Relaxed structures: P63mc AlN(10-10) on P42/mnm TiO2(110)

4 cells of AlN(10-10) on 3 of TiO2(110), with [1-210] along [001]; the film is strained by −2.1% and −4.7% in the plane and +2.2% along its normal. The learned potential PET-MAD placed the film on the substrate, for up to three pairs of terminations. DFT then relaxed up to 6 Å on each side of the interface, with the rest of the substrate held and the rest of the film rigid, and the same atoms of each slab alone.

The interface (56 Al, 56 N, 72 O and 36 Ti atoms), relaxed in r2SCAN+rVV10:
220
Lattice="2.9574 0 0 0 19.463 0 0 0 51.2" pbc="T T F"
O 0.01 6.484 6.752
O 0.01 12.972 6.752
O 0.01 19.46 6.752
Ti 1.497 0.003 7.814
Ti 1.497 6.491 7.814
Ti 1.497 12.979 7.814
O 1.484 2.026 7.88
O 1.485 4.46 7.886
O 1.484 8.514 7.88
O 1.485 10.948 7.886
O 1.484 15.001 7.88
O 1.485 17.436 7.886
Ti 0.004 3.245 8.208
Ti 0.004 9.732 8.208
Ti 0.004 16.22 8.208
O 0 0.003 9.291
O 0 6.491 9.291
O 0 12.978 9.291
O 0 3.242 10.005
O 0 9.73 10.005
O 0 16.218 10.005
Ti 0.012 -0.001 11.143
Ti 0.012 6.487 11.143
Ti 0.012 12.974 11.143
O 1.478 1.298 11.252
O 1.478 5.187 11.251
O 1.478 7.786 11.252
O 1.478 11.675 11.251
O 1.478 14.273 11.252
O 1.478 18.162 11.251
Ti 1.478 3.243 11.363
Ti 1.478 9.731 11.363
Ti 1.478 16.218 11.363
O 0 3.244 12.539
O 0 9.732 12.539
O 0 16.219 12.539
O 0 0 13.243
O 0 6.488 13.243
O 0 12.975 13.243
Ti 1.479 0 14.513
O 1.479 1.974 14.513
Ti 0 3.244 14.513
O 1.479 4.514 14.513
Ti 1.479 6.488 14.513
O 1.479 8.462 14.513
Ti 0 9.732 14.513
O 1.479 11.001 14.513
Ti 1.479 12.975 14.513
O 1.479 14.949 14.513
Ti 0 16.219 14.513
O 1.479 17.489 14.513
O 0 0 15.783
O 0 6.488 15.783
O 0 12.975 15.783
O 0 3.244 16.487
O 0 9.732 16.487
O 0 16.219 16.487
Ti 0 0 17.757
O 1.479 1.27 17.757
Ti 1.479 3.244 17.757
O 1.479 5.218 17.757
Ti 0 6.488 17.757
O 1.479 7.758 17.757
Ti 1.479 9.732 17.757
O 1.479 11.705 17.757
Ti 0 12.975 17.757
O 1.479 14.245 17.757
Ti 1.479 16.219 17.757
O 1.479 18.193 17.757
O 0 3.244 19.027
O 0 9.732 19.027
O 0 16.219 19.027
O 0 0 19.731
O 0 6.488 19.731
O 0 12.975 19.731
Ti 1.468 0.008 20.937
Ti 2.904 9.714 20.939
O 1.478 1.93 21.029
Ti 2.929 3.271 21.004
O 1.469 4.472 21.009
O 1.462 8.479 20.957
O 1.469 11.014 20.981
Ti 1.407 12.935 21.044
O 1.474 14.961 21.008
Ti 2.914 16.2 20.97
O 1.478 17.514 20.993
Ti 1.393 6.512 21.078
O 2.941 6.506 22.28
O 2.957 12.954 22.339
O 2.957 19.445 22.31
O 2.95 9.682 22.87
O 0.002 16.233 22.941
O 2.954 3.297 22.998
Ti 2.946 0.087 24.119
Ti 1.461 9.697 24.097
O 1.476 11.59 24.231
Ti 1.464 16.21 24.204
O 1.47 1.299 24.327
Ti 1.44 3.418 24.271
O 1.471 7.774 24.271
O 1.473 5.37 24.359
Ti 2.948 12.83 24.386
O 1.478 14.042 24.406
O 1.473 18.216 24.445
Ti 2.946 6.626 24.599
O 2.95 9.637 25.348
O 0.001 15.833 25.348
O 2.954 3.685 25.494
N 2.946 6.707 26.643
N 2.942 12.108 26.771
Al 2.945 4.789 26.987
Al 2.946 10.231 27.004
N 2.941 1.709 27.092
Al 2.946 15.423 27.108
N 2.941 17.244 27.322
Al 2.94 19.396 27.416
Al 1.467 7.482 27.66
Al 1.464 12.676 27.736
N 1.467 9.422 27.836
Al 1.463 2.374 27.919
N 1.466 4.341 27.945
N 1.467 14.583 27.877
Al 1.462 17.419 28.295
N 1.462 19.213 28.366
N 1.465 6.988 29.546
N 1.467 11.908 29.584
Al 1.466 5.092 29.692
Al 1.466 10.001 29.67
N 1.464 2.198 29.834
Al 1.466 14.871 29.798
Al 1.464 0.378 30.011
N 1.464 16.698 29.95
Al 2.944 7.54 30.611
Al 2.945 12.408 30.644
Al 2.943 2.776 30.741
N 2.944 4.641 30.72
N 2.945 9.444 30.678
N 2.944 14.269 30.724
Al 2.943 17.325 30.803
N 2.942 19.171 30.837
Al 2.944 0.287 32.527
N 2.944 2.154 32.509
Al 2.944 5.152 32.527
N 2.944 7.02 32.509
Al 2.944 10.018 32.527
N 2.944 11.886 32.509
Al 2.944 14.884 32.527
N 2.944 16.751 32.509
Al 1.465 2.719 33.47
N 1.465 4.587 33.488
Al 1.465 7.585 33.47
N 1.465 9.453 33.488
Al 1.465 12.451 33.47
N 1.465 14.318 33.488
Al 1.465 17.316 33.47
N 1.465 19.184 33.488
Al 1.466 0.287 35.271
N 1.465 2.154 35.253
Al 1.466 5.152 35.271
N 1.465 7.02 35.253
Al 1.466 10.018 35.271
N 1.465 11.886 35.253
Al 1.466 14.884 35.271
N 1.465 16.751 35.253
Al 2.943 2.719 36.214
N 2.944 4.587 36.232
Al 2.943 7.585 36.214
N 2.944 9.453 36.232
Al 2.943 12.451 36.214
N 2.944 14.318 36.232
Al 2.943 17.316 36.214
N 2.944 19.184 36.232
Al 2.944 0.287 38.015
N 2.944 2.154 37.997
Al 2.944 5.152 38.015
N 2.944 7.02 37.997
Al 2.944 10.018 38.015
N 2.944 11.886 37.997
Al 2.944 14.884 38.015
N 2.944 16.751 37.997
Al 1.465 2.719 38.958
N 1.465 4.587 38.976
Al 1.465 7.585 38.958
N 1.465 9.453 38.976
Al 1.465 12.451 38.958
N 1.465 14.318 38.976
Al 1.465 17.316 38.958
N 1.465 19.184 38.976
N 1.464 2.147 40.739
N 1.464 7.013 40.739
N 1.464 11.879 40.739
N 1.464 16.744 40.739
Al 1.465 0.277 40.766
Al 1.465 5.143 40.766
Al 1.465 10.009 40.766
Al 1.465 14.875 40.766
Al 2.943 2.733 41.662
N 2.944 4.588 41.721
Al 2.943 7.598 41.662
N 2.944 9.454 41.721
Al 2.943 12.464 41.662
N 2.944 14.32 41.721
Al 2.943 17.33 41.662
N 2.944 19.186 41.721
N 2.943 2.128 43.48
N 2.943 6.994 43.48
N 2.943 11.86 43.48
N 2.943 16.726 43.48
Al 2.943 0.265 43.579
Al 2.943 5.131 43.579
Al 2.943 9.997 43.579
Al 2.943 14.862 43.579
Al 1.464 2.845 44.22
Al 1.464 7.711 44.22
Al 1.464 12.576 44.22
Al 1.464 17.442 44.22
N 1.463 4.579 44.451
N 1.463 9.445 44.451
N 1.463 14.31 44.451
N 1.463 19.176 44.451

The strained slab of P63mc AlN(10-10) alone (56 Al and 56 N atoms), relaxed in r2SCAN+rVV10:
112
Lattice="2.9574 0 0 0 19.463 0 0 0 30.72" pbc="T T F"
N 2.942 2.123 6.634
N 2.942 6.989 6.634
N 2.942 11.855 6.634
N 2.942 16.721 6.634
Al 2.942 0.391 6.876
Al 2.942 5.256 6.876
Al 2.942 10.122 6.876
Al 2.942 14.988 6.876
Al 1.464 2.675 7.508
Al 1.464 7.54 7.508
Al 1.464 12.406 7.508
Al 1.464 17.272 7.508
N 1.464 4.538 7.62
N 1.464 9.403 7.62
N 1.464 14.269 7.62
N 1.464 19.135 7.62
Al 1.464 0.274 9.433
N 1.464 2.132 9.37
Al 1.464 5.14 9.433
N 1.464 6.997 9.37
Al 1.464 10.006 9.433
N 1.464 11.863 9.37
Al 1.464 14.872 9.433
N 1.464 16.729 9.37
Al 2.943 2.687 10.327
Al 2.943 7.552 10.327
Al 2.943 12.418 10.327
Al 2.943 17.284 10.327
N 2.943 4.558 10.363
N 2.943 9.424 10.363
N 2.943 14.29 10.363
N 2.943 19.156 10.363
Al 2.943 0.264 12.145
N 2.943 2.132 12.127
Al 2.943 5.13 12.145
N 2.943 6.997 12.127
Al 2.943 9.996 12.145
N 2.943 11.863 12.127
Al 2.943 14.861 12.145
N 2.943 16.729 12.127
Al 1.464 2.697 13.087
N 1.464 4.564 13.105
Al 1.464 7.562 13.087
N 1.464 9.43 13.105
Al 1.464 12.428 13.087
N 1.464 14.296 13.105
Al 1.464 17.294 13.087
N 1.464 19.162 13.105
Al 1.465 0.264 14.889
N 1.464 2.132 14.871
Al 1.465 5.13 14.889
N 1.464 6.997 14.871
Al 1.465 9.996 14.889
N 1.464 11.863 14.871
Al 1.465 14.861 14.889
N 1.464 16.729 14.871
Al 2.942 2.697 15.831
N 2.943 4.564 15.849
Al 2.942 7.562 15.831
N 2.943 9.43 15.849
Al 2.942 12.428 15.831
N 2.943 14.296 15.849
Al 2.942 17.294 15.831
N 2.943 19.162 15.849
Al 2.943 0.264 17.633
N 2.943 2.132 17.615
Al 2.943 5.13 17.633
N 2.943 6.997 17.615
Al 2.943 9.996 17.633
N 2.943 11.863 17.615
Al 2.943 14.861 17.633
N 2.943 16.729 17.615
Al 1.464 2.697 18.575
N 1.464 4.564 18.593
Al 1.464 7.562 18.575
N 1.464 9.43 18.593
Al 1.464 12.428 18.575
N 1.464 14.296 18.593
Al 1.464 17.294 18.575
N 1.464 19.162 18.593
Al 1.464 0.255 20.383
N 1.463 2.125 20.356
Al 1.464 5.121 20.383
N 1.463 6.99 20.356
Al 1.464 9.986 20.383
N 1.463 11.856 20.356
Al 1.464 14.852 20.383
N 1.463 16.722 20.356
Al 2.942 2.71 21.279
N 2.943 4.566 21.339
Al 2.942 7.576 21.279
N 2.943 9.432 21.339
Al 2.942 12.442 21.279
N 2.943 14.297 21.339
Al 2.942 17.308 21.279
N 2.943 19.163 21.339
N 2.942 2.106 23.098
N 2.942 6.972 23.098
N 2.942 11.837 23.098
N 2.942 16.703 23.098
Al 2.942 0.243 23.197
Al 2.942 5.108 23.197
Al 2.942 9.974 23.197
Al 2.942 14.84 23.197
Al 1.463 2.822 23.837
Al 1.463 7.688 23.837
Al 1.463 12.554 23.837
Al 1.463 17.42 23.837
N 1.462 4.556 24.069
N 1.462 9.422 24.069
N 1.462 14.288 24.069
N 1.462 19.154 24.069
